Relaxed crystal structures

Li4Hg3Pb (P4/mmm), relaxed in r2SCAN+rVV10:
{"group": "P4/mmm", "cell": {"a": 3.337, "c": 13.329}, "sites": [["Li", "2g", 0, 0, 0.1192], ["Li", "2g", 0, 0, 0.358], ["Hg", "1c", 0.5, 0.5, 0], ["Hg", "2h", 0.5, 0.5, 0.2377], ["Pb", "1d", 0.5, 0.5, 0.5]]}

Dy4Ni2Hg5 (P2/m), relaxed in r2SCAN+rVV10:
{"group": "P2/m", "cell": {"a": 7.383, "b": 3.529, "c": 9.237, "beta": 93.38}, "sites": [["Dy", "2m", 0.2746, 0, 0.5631], ["Dy", "2m", 0.3248, 0, 0.1547], ["Ni", "2n", 0.4345, 0.5, 0.3713], ["Hg", "1b", 0, 0.5, 0], ["Hg", "2n", 0.0583, 0.5, 0.3307], ["Hg", "2n", 0.3311, 0.5, 0.8536]]}

Dy4Hg5Zn2 (P2/m), relaxed in r2SCAN+rVV10:
{"group": "P2/m", "cell": {"a": 7.633, "b": 3.653, "c": 9.15, "beta": 87.01}, "sites": [["Dy", "2m", 0.2397, 0, 0.609], ["Dy", "2m", 0.2956, 0, 0.1414], ["Zn", "2n", 0.4384, 0.5, 0.3807], ["Hg", "1b", 0, 0.5, 0], ["Hg", "2n", 0.088, 0.5, 0.3522], ["Hg", "2n", 0.3645, 0.5, 0.8698]]}

Tm3Ni2Hg2 (Cmmm), relaxed in r2SCAN+rVV10:
{"group": "Cmmm", "cell": {"a": 3.727, "b": 21.071, "c": 3.582}, "sites": [["Tm", "2a", 0, 0, 0], ["Tm", "4i", 0, 0.1737, 0], ["Ni", "4j", 0, 0.2825, 0.5], ["Hg", "4j", 0, 0.4146, 0.5]]}

Mg3Ni2Hg2 (Cmmm), relaxed in r2SCAN+rVV10:
{"group": "Cmmm", "cell": {"a": 3.886, "b": 19.724, "c": 3.14}, "sites": [["Mg", "2a", 0, 0, 0], ["Mg", "4i", 0, 0.1747, 0], ["Ni", "4j", 0, 0.2828, 0.5], ["Hg", "4j", 0, 0.4157, 0.5]]}

AcHg2In (Fm-3m), relaxed in r2SCAN+rVV10:
{"group": "Fm-3m", "cell": {"a": 7.572}, "sites": [["Ac", "4a", 0, 0, 0], ["Hg", "8c", 0.25, 0.25, 0.25], ["In", "4b", 0.5, 0.5, 0.5]]}

AcHg2In (Cmcm), relaxed in r2SCAN+rVV10:
{"group": "Cmcm", "cell": {"a": 7.132, "b": 12.317, "c": 5.03}, "sites": [["Ac", "4c", 0, 0.3363, 0.25], ["In", "4c", 0, 0.8589, 0.25], ["Hg", "8g", 0.2327, 0.0804, 0.25]]}

NaSrHg (Pnma), relaxed in r2SCAN+rVV10:
{"group": "Pnma", "cell": {"a": 8.284, "b": 4.641, "c": 10.018}, "sites": [["Sr", "4c", 0.0495, 0.25, 0.6721], ["Na", "4c", 0.128, 0.25, 0.0543], ["Hg", "4c", 0.2447, 0.25, 0.3625]]}
